Relaxed structures from a DFT study of these cases:
- MoO2Br2 adsorbed on amorphous WO3 with 4.1 OH per nm² (a model of tungsten's native oxide)
- the reaction MoO2Br2 → MoO2Br* + Br* on amorphous WO3 with 4.1 OH per nm² (a model of tungsten's native oxide)
- the reaction O-H* + MoO2Br2 → O-MoOBr2(OH)* on amorphous WO3 with 4.1 OH per nm² (a model of tungsten's native oxide)
- the reaction O-H* + MoO2Br2 → O-MoO2Br* + HBr on amorphous WO3 with 4.1 OH per nm² (a model of tungsten's native oxide)

They can include metastable forms and reference structures, such as a clean host or a free molecule. Learned potentials proposed many of the starting structures, and made any amorphous part.

A slab (Br2H6MoO77W24), relaxed in r2SCAN+rVV10 with the first 41 atoms held:
110
Lattice="13 0 0 -6.5 11.2583 0 0 0 30" pbc="T T F"
O 9.265 6.312 6
O 4.03 7.802 6.834
O 5.082 1.396 6.901
O 6.802 7.093 6.996
W 8.525 6.497 7.505
O 9.619 2.319 7.848
W 5.19 7.299 7.954
O -4.59 11.031 8.09
O 8.461 4.839 8.161
O -3.351 7.589 8.39
W 5.209 1.922 8.495
O -0.436 8.037 8.542
O 4.078 3.421 8.591
O 6.772 2.964 8.651
O 0 2.267 8.779
O 4.562 5.848 8.786
O 1.914 5.646 9.039
W 8.707 3.062 9.056
O 5.324 8.605 9.173
O 6.236 0.538 9.312
O -2.498 9.728 9.434
O 3.776 1.086 9.534
O 7.17 6.813 9.628
W -1.751 8.041 9.59
W 3.144 4.679 9.686
W -3.952 10.958 9.659
O -5.116 9.355 10.006
O -2.032 6.262 10.066
O 8.383 1.628 10.191
O 9.856 3.882 10.182
O 2.038 3.284 10.321
W 0.402 2.379 10.408
O 1.269 0.734 10.642
W 6.707 8.163 10.662
O -0.513 4.042 10.75
W 7.045 0.512 11.014
O 11.819 1.503 11.228
O 2.555 7.682 11.188
O 1.342 10.29 11.179
O 3.686 5.254 11.292
O -0.996 8.367 11.286
O 5.689 9.836 11.316
W -1.93 4.936 11.452
O 5.278 7.297 11.645
O 5.366 0.181 11.728
O -3.509 10.401 11.776
O 9.238 5.745 12.025
O 7.757 7.892 12.199
W 5.131 11.235 12.229
O -1.009 6.109 12.446
W 3.577 7.04 12.37
O 7.235 1.657 12.513
O 3.246 1.708 12.591
O 3.479 10.96 12.718
O 10.611 3.738 12.768
W 3.881 0.169 12.925
O 0.641 2.825 12.855
W -0.716 8.166 13.182
O 1 8.695 13.344
W 8.742 6.801 13.366
O 2.376 6 13.469
O -2.708 7.667 13.48
O 3.575 8.442 13.58
O -1.403 9.696 13.634
O 6.131 11.197 13.679
O 4.657 5.839 14.112
O 7.241 5.899 14.058
O 5.29 0.931 14.212
W 6.792 1.892 14.337
O 7.929 0.001 14.429
O 8.619 2.855 14.359
O 6.09 3.486 14.384
W 2.389 9.77 14.448
W 0.715 3.254 14.536
O -3.757 10.95 14.497
O 10.95 1.76 14.645
O 9.647 5.425 14.629
O 2.6 3.503 14.715
W 10.148 3.695 14.698
O -0.911 4.072 14.767
O -0.514 7.209 14.842
O 8.185 8.259 14.841
W 3.088 5.305 15.11
H -1.339 6.874 15.231
O 3.965 10.46 15.342
H 0.482 5.79 15.429
O 0.431 1.778 15.492
O 1.108 5.04 15.549
W 6.092 5.478 15.486
W -4.666 9.85 15.602
W 11.75 0.5 15.657
O 1.798 9.007 15.864
O 6.715 10.49 16.135
O 7.052 1.756 16.229
O 4.446 4.677 16.2
O 2.878 6.753 16.197
H 2.268 7.535 16.248
O 6.092 6.963 16.3
O 10.165 3.502 16.544
H 7.22 0.901 16.642
O 7.186 4.517 16.632
O -1.012 10.041 16.573
H 7.28 3.545 16.684
O -3.701 9.652 17.014
H 10.549 2.779 17.077
O 11.334 1.069 17.216
Br -2.442 6.933 17.501
Mo -1.493 9.163 17.928
O -0.049 8.678 18.623
Br -2.359 10.609 19.654

A slab (Br2H6MoO77W24), relaxed in r2SCAN+rVV10 with the first 41 atoms held:
110
Lattice="13 0 0 -6.5 11.2583 0 0 0 30" pbc="T T F"
O 9.265 6.312 6
O 4.03 7.802 6.834
O 5.082 1.396 6.901
O 6.802 7.093 6.996
W 8.525 6.497 7.505
O 9.619 2.319 7.848
W 5.19 7.299 7.954
O -4.59 11.031 8.09
O 8.461 4.839 8.161
O -3.351 7.589 8.39
W 5.209 1.922 8.495
O -0.436 8.037 8.542
O 4.078 3.421 8.591
O 6.772 2.964 8.651
O 0 2.267 8.779
O 4.562 5.848 8.786
O 1.914 5.646 9.039
W 8.707 3.062 9.056
O 5.324 8.605 9.173
O 6.236 0.538 9.312
O -2.498 9.728 9.434
O 3.776 1.086 9.534
O 7.17 6.813 9.628
W -1.751 8.041 9.59
W 3.144 4.679 9.686
W -3.952 10.958 9.659
O -5.116 9.355 10.006
O -2.032 6.262 10.066
O 8.383 1.628 10.191
O 9.856 3.882 10.182
O 2.038 3.284 10.321
W 0.402 2.379 10.408
O 1.269 0.734 10.642
W 6.707 8.163 10.662
O -0.513 4.042 10.75
W 7.045 0.512 11.014
O 11.819 1.503 11.228
O 2.555 7.682 11.188
O 1.342 10.29 11.179
O 3.686 5.254 11.292
O -0.996 8.367 11.286
O 5.687 9.834 11.318
W -1.931 4.936 11.453
O 5.276 7.296 11.641
O 5.371 0.182 11.735
O -3.503 10.405 11.775
O 9.243 5.736 12.031
O 7.753 7.886 12.194
W 5.125 11.236 12.226
O -1.004 6.109 12.441
W 3.579 7.036 12.365
O 7.253 1.648 12.517
O 3.249 1.705 12.609
O 3.474 10.954 12.729
O 10.63 3.738 12.774
W 3.881 0.163 12.939
O 0.631 2.82 12.854
W -0.717 8.164 13.18
W 8.744 6.808 13.366
O -2.706 7.683 13.43
O 1.002 8.681 13.385
O 2.369 5.993 13.458
O 3.577 8.44 13.578
O -1.385 9.699 13.649
O 6.13 11.213 13.669
O 7.251 5.877 14.042
O 4.654 5.84 14.089
O 5.299 0.927 14.229
W 6.787 1.911 14.331
O 8.621 2.895 14.32
O 6.065 3.495 14.332
O 7.941 0 14.445
W 2.413 9.783 14.446
W 0.712 3.247 14.534
O -3.73 10.934 14.506
O 9.685 5.454 14.647
O 10.949 1.767 14.665
O 2.597 3.487 14.703
W 10.148 3.705 14.7
O -0.907 4.074 14.779
O -0.574 7.171 14.837
O 8.198 8.216 14.83
W 3.092 5.289 15.085
H -1.388 6.688 15.05
O 3.983 10.462 15.324
H 0.489 5.784 15.42
O 0.433 1.776 15.5
O 1.112 5.032 15.538
W 6.093 5.477 15.464
W -4.658 9.819 15.602
W 11.768 0.505 15.668
O 1.863 9.012 15.897
O 6.714 10.485 16.125
O 7.085 1.859 16.2
O 4.448 4.666 16.176
O 2.875 6.726 16.188
H 2.294 7.533 16.16
O 6.085 6.963 16.281
O 10.142 3.491 16.544
H 7.259 3.527 16.619
O 7.176 4.512 16.602
H 7.549 1.16 16.712
O -3.728 9.603 17.003
H 10.501 2.751 17.071
O 11.333 1.052 17.23
O 1.753 11.254 17.665
Br 0.019 8.391 18.44
Br 4.052 8.866 18.384
Mo 1.899 9.864 18.628
O 1.848 10.402 20.208

A slab (Br2H6MoO77W24), relaxed in r2SCAN+rVV10 with the first 41 atoms held:
110
Lattice="13 0 0 -6.5 11.2583 0 0 0 30" pbc="T T F"
O 9.265 6.312 6
O 4.03 7.802 6.834
O 5.082 1.396 6.901
O 6.802 7.093 6.996
W 8.525 6.497 7.505
O 9.619 2.319 7.848
W 5.19 7.299 7.954
O -4.59 11.031 8.09
O 8.461 4.839 8.161
O -3.351 7.589 8.39
W 5.209 1.922 8.495
O -0.436 8.037 8.542
O 4.078 3.421 8.591
O 6.772 2.964 8.651
O 0 2.267 8.779
O 4.562 5.848 8.786
O 1.914 5.646 9.039
W 8.707 3.062 9.056
O 5.324 8.605 9.173
O 6.236 0.538 9.312
O -2.498 9.728 9.434
O 3.776 1.086 9.534
O 7.17 6.813 9.628
W -1.751 8.041 9.59
W 3.144 4.679 9.686
W -3.952 10.958 9.659
O -5.116 9.355 10.006
O -2.032 6.262 10.066
O 8.383 1.628 10.191
O 9.856 3.882 10.182
O 2.038 3.284 10.321
W 0.402 2.379 10.408
O 1.269 0.734 10.642
W 6.707 8.163 10.662
O -0.513 4.042 10.75
W 7.045 0.512 11.014
O 11.819 1.503 11.228
O 2.555 7.682 11.188
O 1.342 10.29 11.179
O 3.686 5.254 11.292
O -0.996 8.367 11.286
O 5.689 9.831 11.317
W -1.931 4.934 11.451
O 5.277 7.295 11.642
O 5.362 0.199 11.729
O -3.51 10.408 11.777
O 9.237 5.736 12.03
O 7.75 7.891 12.203
W 5.127 11.234 12.226
O -1.009 6.11 12.442
W 3.578 7.04 12.369
O 7.248 1.641 12.521
O 3.246 1.698 12.64
O 3.477 10.962 12.722
O 10.625 3.741 12.774
W 3.889 0.152 12.937
O 0.641 2.832 12.853
W -0.716 8.155 13.179
W 8.739 6.801 13.363
O -2.719 7.684 13.449
O 0.997 8.672 13.378
O 2.375 5.997 13.464
O 3.575 8.442 13.582
O -1.39 9.699 13.604
O 6.129 11.211 13.673
O 4.657 5.838 14.103
O 7.251 5.877 14.052
O 5.31 0.916 14.242
W 6.804 1.892 14.344
O 8.624 2.888 14.335
O 6.085 3.48 14.354
O 1.439 11.253 14.448
W 0.72 3.255 14.535
W 2.401 9.768 14.468
O -3.733 10.895 14.51
O 9.681 5.452 14.649
O 10.945 1.766 14.663
O 2.601 3.499 14.723
W 10.152 3.707 14.705
O -0.906 4.072 14.777
O -0.578 7.169 14.838
O 8.187 8.222 14.859
W 3.094 5.305 15.104
H -1.399 6.71 15.07
O 3.978 10.458 15.343
H 0.485 5.8 15.409
O 0.435 1.779 15.49
O 1.11 5.049 15.537
W 6.095 5.466 15.479
W -4.655 9.815 15.622
W 11.763 0.504 15.659
O 1.821 8.999 15.888
O 6.724 10.481 16.12
O 7.109 1.837 16.223
O 4.448 4.666 16.191
O 2.89 6.746 16.201
H 2.301 7.55 16.229
O 6.094 6.952 16.292
O -1.103 9.833 16.312
O 10.155 3.496 16.548
O 7.181 4.504 16.621
H 7.266 3.523 16.655
H 7.232 1.078 16.817
O -3.713 9.614 17.049
H 10.523 2.761 17.076
O 11.351 1.061 17.223
Br 3.659 1.315 17.473
Mo -1.491 10.572 17.764
O 6.465 0.035 18.232
Br -1.883 8.998 19.538

A slab (Br2H6MoO77W24), relaxed in r2SCAN+rVV10 with the first 41 atoms held:
110
Lattice="13 0 0 -6.5 11.2583 0 0 0 30" pbc="T T F"
O 9.265 6.312 6
O 4.03 7.802 6.834
O 5.082 1.396 6.901
O 6.802 7.093 6.996
W 8.525 6.497 7.505
O 9.619 2.319 7.848
W 5.19 7.299 7.954
O -4.59 11.031 8.09
O 8.461 4.839 8.161
O -3.351 7.589 8.39
W 5.209 1.922 8.495
O -0.436 8.037 8.542
O 4.078 3.421 8.591
O 6.772 2.964 8.651
O 0 2.267 8.779
O 4.562 5.848 8.786
O 1.914 5.646 9.039
W 8.707 3.062 9.056
O 5.324 8.605 9.173
O 6.236 0.538 9.312
O -2.498 9.728 9.434
O 3.776 1.086 9.534
O 7.17 6.813 9.628
W -1.751 8.041 9.59
W 3.144 4.679 9.686
W -3.952 10.958 9.659
O -5.116 9.355 10.006
O -2.032 6.262 10.066
O 8.383 1.628 10.191
O 9.856 3.882 10.182
O 2.038 3.284 10.321
W 0.402 2.379 10.408
O 1.269 0.734 10.642
W 6.707 8.163 10.662
O -0.513 4.042 10.75
W 7.045 0.512 11.014
O 11.819 1.503 11.228
O 2.555 7.682 11.188
O 1.342 10.29 11.179
O 3.686 5.254 11.292
O -0.996 8.367 11.286
O 5.674 9.84 11.301
W -1.928 4.941 11.444
O 5.271 7.302 11.636
O 5.386 0.167 11.761
O -3.488 10.378 11.792
O 9.242 5.733 12.007
O 7.752 7.884 12.19
W 5.126 11.238 12.219
O -0.997 6.111 12.432
W 3.575 7.041 12.378
O 7.268 1.664 12.519
O 3.24 1.662 12.617
O 3.465 10.987 12.723
O 0.57 2.722 12.819
O 10.643 3.732 12.763
W 3.886 0.132 12.963
W -0.689 8.179 13.168
O 1.031 8.792 13.293
W 8.768 6.808 13.351
O -2.7 7.696 13.377
O 2.322 6.092 13.526
O 3.621 8.482 13.545
O -1.364 9.685 13.72
O 6.144 11.191 13.652
O 7.251 5.897 14.037
O 4.631 5.843 14.076
O 5.309 0.942 14.236
W 6.812 1.896 14.331
O 8.681 2.862 14.392
O 6.12 3.493 14.357
O 2.568 3.582 14.381
W 2.403 9.803 14.369
O 7.936 0.038 14.465
W 0.725 3.213 14.486
O 11.071 1.838 14.613
O 9.681 5.431 14.576
O -3.697 10.912 14.557
W 10.203 3.712 14.677
O -0.783 4.235 14.706
H -0.715 6.223 14.746
O -0.473 7.169 14.744
O 8.214 8.219 14.827
W 3.047 5.29 15.107
O 3.976 10.538 15.303
W 6.071 5.505 15.426
O 0.516 1.746 15.471
W 11.788 0.514 15.64
W -4.678 9.805 15.619
O 1.901 9.002 15.802
O 1.323 4.657 15.98
O 4.42 4.64 16.133
O 6.686 10.47 16.104
O 7.091 1.829 16.238
O 2.806 6.732 16.187
O 6.035 6.99 16.243
H 2.27 7.575 16.171
O 10.314 3.568 16.527
H 0.757 5.271 16.49
H 7.619 1.124 16.628
H 7.224 3.577 16.646
O 7.133 4.554 16.612
O -2.603 7.035 16.676
H 10.681 2.822 17.042
O -3.835 9.578 17.078
Br -0.734 9.884 17.096
O 11.367 1.104 17.193
O -0.071 6.587 17.535
Mo -1.39 7.648 17.65
Br -2.153 7.601 19.907

A slab (Br2H6MoO77W24), relaxed in r2SCAN+rVV10 with the first 41 atoms held:
110
Lattice="13 0 0 -6.5 11.2583 0 0 0 30" pbc="T T F"
O 9.265 6.312 6
O 4.03 7.802 6.834
O 5.082 1.396 6.901
O 6.802 7.093 6.996
W 8.525 6.497 7.505
O 9.619 2.319 7.848
W 5.19 7.299 7.954
O -4.59 11.031 8.09
O 8.461 4.839 8.161
O -3.351 7.589 8.39
W 5.209 1.922 8.495
O -0.436 8.037 8.542
O 4.078 3.421 8.591
O 6.772 2.964 8.651
O 0 2.267 8.779
O 4.562 5.848 8.786
O 1.914 5.646 9.039
W 8.707 3.062 9.056
O 5.324 8.605 9.173
O 6.236 0.538 9.312
O -2.498 9.728 9.434
O 3.776 1.086 9.534
O 7.17 6.813 9.628
W -1.751 8.041 9.59
W 3.144 4.679 9.686
W -3.952 10.958 9.659
O -5.116 9.355 10.006
O -2.032 6.262 10.066
O 8.383 1.628 10.191
O 9.856 3.882 10.182
O 2.038 3.284 10.321
W 0.402 2.379 10.408
O 1.269 0.734 10.642
W 6.707 8.163 10.662
O -0.513 4.042 10.75
W 7.045 0.512 11.014
O 11.819 1.503 11.228
O 2.555 7.682 11.188
O 1.342 10.29 11.179
O 3.686 5.254 11.292
O -0.996 8.367 11.286
O 5.689 9.836 11.316
W -1.929 4.937 11.452
O 5.274 7.301 11.646
O 5.373 0.196 11.738
O -3.5 10.408 11.777
O 9.246 5.733 12.031
O 7.754 7.883 12.193
W 5.125 11.235 12.227
O -1 6.109 12.439
W 3.576 7.036 12.369
O 7.265 1.653 12.521
O 3.247 1.701 12.629
O 3.477 10.949 12.731
O 0.642 2.821 12.849
O 10.638 3.736 12.776
W 3.882 0.157 12.949
W -0.714 8.167 13.176
W 8.747 6.808 13.364
O -2.705 7.685 13.427
O 1.004 8.685 13.376
O 2.376 5.991 13.463
O 3.568 8.436 13.594
O -1.384 9.703 13.63
O 6.128 11.203 13.674
O 7.26 5.87 14.042
O 4.665 5.833 14.09
O 5.313 0.931 14.227
W 6.803 1.902 14.329
O 8.636 2.895 14.332
O 6.081 3.485 14.358
O 1.454 11.256 14.448
W 0.729 3.247 14.53
W 2.403 9.766 14.471
O -3.712 10.921 14.522
O 9.696 5.455 14.646
O 10.956 1.757 14.665
O 2.613 3.493 14.699
W 10.164 3.709 14.698
O -0.889 4.075 14.774
O -0.572 7.179 14.829
O 8.203 8.21 14.831
W 3.108 5.29 15.095
H -1.382 6.697 15.056
O 3.967 10.45 15.359
O 0.444 1.773 15.485
W 6.107 5.477 15.468
H 0.505 5.777 15.458
O 1.134 5.028 15.561
W -4.648 9.807 15.613
W 11.773 0.493 15.664
O 1.771 9.008 15.897
O 6.723 10.483 16.122
O 7.121 1.846 16.215
O 4.461 4.669 16.186
O 2.915 6.751 16.178
H 2.271 7.498 16.229
O 6.098 6.967 16.273
O 10.175 3.499 16.545
O -0.741 10.175 16.455
H 7.292 3.54 16.629
O 7.197 4.521 16.611
H 7.651 1.168 16.662
O -3.734 9.575 17.022
H 10.571 2.775 17.067
O 11.363 1.062 17.226
Mo -0.021 9.663 17.88
Br 0.04 7.265 18.146
Br 2.005 10.919 18.383
O -1.061 10.158 19.088

A slab (Br2H6MoO77W24), relaxed in r2SCAN+rVV10 with the first 41 atoms held:
110
Lattice="13 0 0 -6.5 11.2583 0 0 0 30" pbc="T T F"
O 9.265 6.312 6
O 4.03 7.802 6.834
O 5.082 1.396 6.901
O 6.802 7.093 6.996
W 8.525 6.497 7.505
O 9.619 2.319 7.848
W 5.19 7.299 7.954
O -4.59 11.031 8.09
O 8.461 4.839 8.161
O -3.351 7.589 8.39
W 5.209 1.922 8.495
O -0.436 8.037 8.542
O 4.078 3.421 8.591
O 6.772 2.964 8.651
O 0 2.267 8.779
O 4.562 5.848 8.786
O 1.914 5.646 9.039
W 8.707 3.062 9.056
O 5.324 8.605 9.173
O 6.236 0.538 9.312
O -2.498 9.728 9.434
O 3.776 1.086 9.534
O 7.17 6.813 9.628
W -1.751 8.041 9.59
W 3.144 4.679 9.686
W -3.952 10.958 9.659
O -5.116 9.355 10.006
O -2.032 6.262 10.066
O 8.383 1.628 10.191
O 9.856 3.882 10.182
O 2.038 3.284 10.321
W 0.402 2.379 10.408
O 1.269 0.734 10.642
W 6.707 8.163 10.662
O -0.513 4.042 10.75
W 7.045 0.512 11.014
O 11.819 1.503 11.228
O 2.555 7.682 11.188
O 1.342 10.29 11.179
O 3.686 5.254 11.292
O -0.996 8.367 11.286
O 5.686 9.835 11.317
W -1.932 4.937 11.452
O 5.275 7.296 11.643
O 5.378 0.185 11.741
O -3.496 10.406 11.767
O 9.243 5.736 12.031
O 7.751 7.883 12.196
W 5.126 11.235 12.228
O -1.008 6.111 12.443
W 3.577 7.038 12.368
O 7.254 1.664 12.514
O 3.254 1.701 12.619
O 3.474 10.96 12.726
O 10.627 3.737 12.773
W 3.881 0.155 12.942
O 0.645 2.821 12.852
W -0.716 8.164 13.181
W 8.742 6.805 13.367
O -2.714 7.687 13.436
O 0.999 8.684 13.367
O 2.38 6.002 13.473
O 3.58 8.445 13.578
O -1.384 9.7 13.651
O 6.129 11.205 13.673
O 4.665 5.835 14.106
O 7.258 5.868 14.054
O 5.31 0.923 14.23
W 6.802 1.896 14.325
O 8.628 2.891 14.345
O 7.94 0.005 14.448
O 6.082 3.48 14.379
W 0.729 3.249 14.533
W 2.41 9.776 14.451
O -3.74 10.907 14.484
O 9.693 5.454 14.645
O 10.955 1.767 14.656
O 2.611 3.503 14.697
W 10.162 3.706 14.7
O -0.893 4.077 14.768
O -0.574 7.177 14.837
O 8.181 8.217 14.832
H -1.383 6.685 15.047
W 3.103 5.298 15.108
O 3.974 10.465 15.342
O 0.437 1.776 15.489
W 6.102 5.472 15.482
H 0.5 5.78 15.451
O 1.126 5.031 15.562
W -4.668 9.818 15.6
W 11.768 0.505 15.666
O 1.826 8.998 15.868
O 6.709 10.487 16.127
O 7.099 1.81 16.225
O 4.457 4.667 16.199
O 2.896 6.745 16.201
H 2.305 7.545 16.218
O 6.097 6.961 16.29
O 10.174 3.501 16.546
H 7.473 1.019 16.631
O 7.199 4.52 16.627
H 7.304 3.544 16.662
O 3.458 1.285 16.824
O -3.729 9.598 17
H 10.559 2.771 17.069
O 11.338 1.071 17.223
Br -0.582 10.312 17.657
Mo 4.324 0.787 18.179
Br 5.415 2.687 19.139
O 3.214 0.24 19.303

A slab (Br2H6MoO77W24), relaxed in r2SCAN+rVV10 with the first 41 atoms held:
110
Lattice="13 0 0 -6.5 11.2583 0 0 0 30" pbc="T T F"
O 9.265 6.312 6
O 4.03 7.802 6.834
O 5.082 1.396 6.901
O 6.802 7.093 6.996
W 8.525 6.497 7.505
O 9.619 2.319 7.848
W 5.19 7.299 7.954
O -4.59 11.031 8.09
O 8.461 4.839 8.161
O -3.351 7.589 8.39
W 5.209 1.922 8.495
O -0.436 8.037 8.542
O 4.078 3.421 8.591
O 6.772 2.964 8.651
O 0 2.267 8.779
O 4.562 5.848 8.786
O 1.914 5.646 9.039
W 8.707 3.062 9.056
O 5.324 8.605 9.173
O 6.236 0.538 9.312
O -2.498 9.728 9.434
O 3.776 1.086 9.534
O 7.17 6.813 9.628
W -1.751 8.041 9.59
W 3.144 4.679 9.686
W -3.952 10.958 9.659
O -5.116 9.355 10.006
O -2.032 6.262 10.066
O 8.383 1.628 10.191
O 9.856 3.882 10.182
O 2.038 3.284 10.321
W 0.402 2.379 10.408
O 1.269 0.734 10.642
W 6.707 8.163 10.662
O -0.513 4.042 10.75
W 7.045 0.512 11.014
O 11.819 1.503 11.228
O 2.555 7.682 11.188
O 1.342 10.29 11.179
O 3.686 5.254 11.292
O -0.996 8.367 11.286
O 5.7 9.825 11.336
W -1.935 4.956 11.427
O 5.273 7.286 11.634
O 5.355 0.189 11.716
O -3.512 10.378 11.749
O 9.259 5.747 11.992
O 7.752 7.866 12.182
W 5.137 11.235 12.234
O -1.008 6.094 12.441
W 3.583 7.031 12.361
O 7.264 1.612 12.547
O 3.205 1.697 12.562
O 3.488 10.962 12.727
O 10.59 3.717 12.766
W 3.856 0.166 12.902
O 0.624 2.841 12.906
W -0.718 8.166 13.187
W 8.748 6.788 13.364
O -2.712 7.679 13.442
O 1.006 8.636 13.362
O 2.405 5.978 13.482
O 3.599 8.428 13.576
O -1.378 9.704 13.64
O 6.122 11.237 13.69
O 7.233 5.85 14.004
O 4.683 5.815 14.106
O 5.226 0.916 14.206
W 6.755 1.809 14.396
O 6.119 3.446 14.355
O 1.409 11.182 14.4
O 8.628 2.793 14.521
O 9.641 5.413 14.545
W 2.417 9.739 14.459
O -3.777 10.926 14.451
W 0.722 3.256 14.586
W 10.161 3.66 14.621
O 10.953 1.784 14.721
O 2.607 3.477 14.766
O -0.913 4.076 14.835
O -0.575 7.177 14.846
O 8.166 8.205 14.805
W 3.141 5.282 15.109
H -1.408 6.768 15.125
O 3.97 10.462 15.338
H 0.513 5.826 15.371
O 1.132 5.072 15.523
W 6.156 5.363 15.455
O 0.414 1.792 15.559
W -4.681 9.815 15.565
W 11.756 0.492 15.719
O 1.843 8.939 15.867
O 6.702 10.481 16.137
O 6.904 1.556 16.202
O 4.518 4.606 16.181
O 2.964 6.705 16.232
H 2.38 7.516 16.243
O 6.157 6.836 16.298
O 7.409 4.465 16.544
O 10.19 3.751 16.571
H 7.528 1.77 16.948
O -3.714 9.62 16.941
H -1.98 3.973 17.011
O 11.281 0.978 17.281
Br -3.786 6.573 17.795
H 9.369 1.949 17.9
O 8.493 2.349 18.049
Mo 8.424 4.267 18.165
O 7.213 4.496 19.271
Br 10.379 4.03 19.705

A slab (BrH5MoO77W24), relaxed in r2SCAN+rVV10 with the first 41 atoms held:
108
Lattice="13 0 0 -6.5 11.2583 0 0 0 30" pbc="T T F"
O 9.265 6.312 6
O 4.03 7.802 6.834
O 5.082 1.396 6.901
O 6.802 7.093 6.996
W 8.525 6.497 7.505
O 9.619 2.319 7.848
W 5.19 7.299 7.954
O -4.59 11.031 8.09
O 8.461 4.839 8.161
O -3.351 7.589 8.39
W 5.209 1.922 8.495
O -0.436 8.037 8.542
O 4.078 3.421 8.591
O 6.772 2.964 8.651
O 0 2.267 8.779
O 4.562 5.848 8.786
O 1.914 5.646 9.039
W 8.707 3.062 9.056
O 5.324 8.605 9.173
O 6.236 0.538 9.312
O -2.498 9.728 9.434
O 3.776 1.086 9.534
O 7.17 6.813 9.628
W -1.751 8.041 9.59
W 3.144 4.679 9.686
W -3.952 10.958 9.659
O -5.116 9.355 10.006
O -2.032 6.262 10.066
O 8.383 1.628 10.191
O 9.856 3.882 10.182
O 2.038 3.284 10.321
W 0.402 2.379 10.408
O 1.269 0.734 10.642
W 6.707 8.163 10.662
O -0.513 4.042 10.75
W 7.045 0.512 11.014
O 11.819 1.503 11.228
O 2.555 7.682 11.188
O 1.342 10.29 11.179
O 3.686 5.254 11.292
O -0.996 8.367 11.286
O 5.683 9.838 11.306
W -1.932 4.94 11.446
O 5.275 7.301 11.644
O 5.373 0.189 11.737
O -3.5 10.399 11.769
O 9.247 5.737 12.018
O 7.756 7.877 12.191
W 5.128 11.234 12.224
O -1.001 6.104 12.439
W 3.577 7.04 12.369
O 7.264 1.643 12.53
O 3.24 1.698 12.614
O 3.478 10.958 12.719
O 0.638 2.831 12.848
O 10.61 3.74 12.77
W 3.876 0.156 12.939
W -0.717 8.161 13.18
W 8.747 6.795 13.365
O -2.703 7.671 13.435
O 1 8.683 13.374
O 2.37 6.002 13.465
O 3.576 8.443 13.582
O -1.389 9.695 13.646
O 6.144 11.182 13.667
O 7.254 5.859 14.031
O 4.655 5.84 14.091
O 5.292 0.915 14.229
W 6.79 1.877 14.343
O 6.087 3.471 14.336
O 8.647 2.842 14.402
O 7.941 0.001 14.456
W 0.734 3.248 14.53
W 2.398 9.769 14.46
O -3.729 10.919 14.501
O 10.988 1.747 14.606
O 9.685 5.427 14.624
O 2.61 3.502 14.698
W 10.178 3.68 14.69
O -0.896 4.068 14.784
O -0.566 7.169 14.835
O 8.2 8.199 14.825
W 3.095 5.309 15.102
H -1.382 6.697 15.059
O 3.984 10.46 15.334
H 0.494 5.785 15.432
O 0.464 1.766 15.474
W 6.098 5.47 15.458
W 11.788 0.483 15.624
O 1.12 5.035 15.552
W -4.654 9.802 15.598
O 1.819 9.005 15.882
O 6.72 10.479 16.121
O 7.029 1.828 16.232
O 4.45 4.669 16.178
O 2.893 6.753 16.192
H 2.301 7.552 16.233
O 6.113 6.957 16.267
H 7.154 3.494 16.621
O 10.22 3.479 16.553
O 7.159 4.483 16.603
H 7.588 1.28 16.807
O -3.725 9.587 16.997
O 11.357 1.087 17.175
O 8.878 1.4 18.224
Mo 9.946 2.717 18.28
O 9.058 3.943 18.996
Br -1.264 2.502 19.891
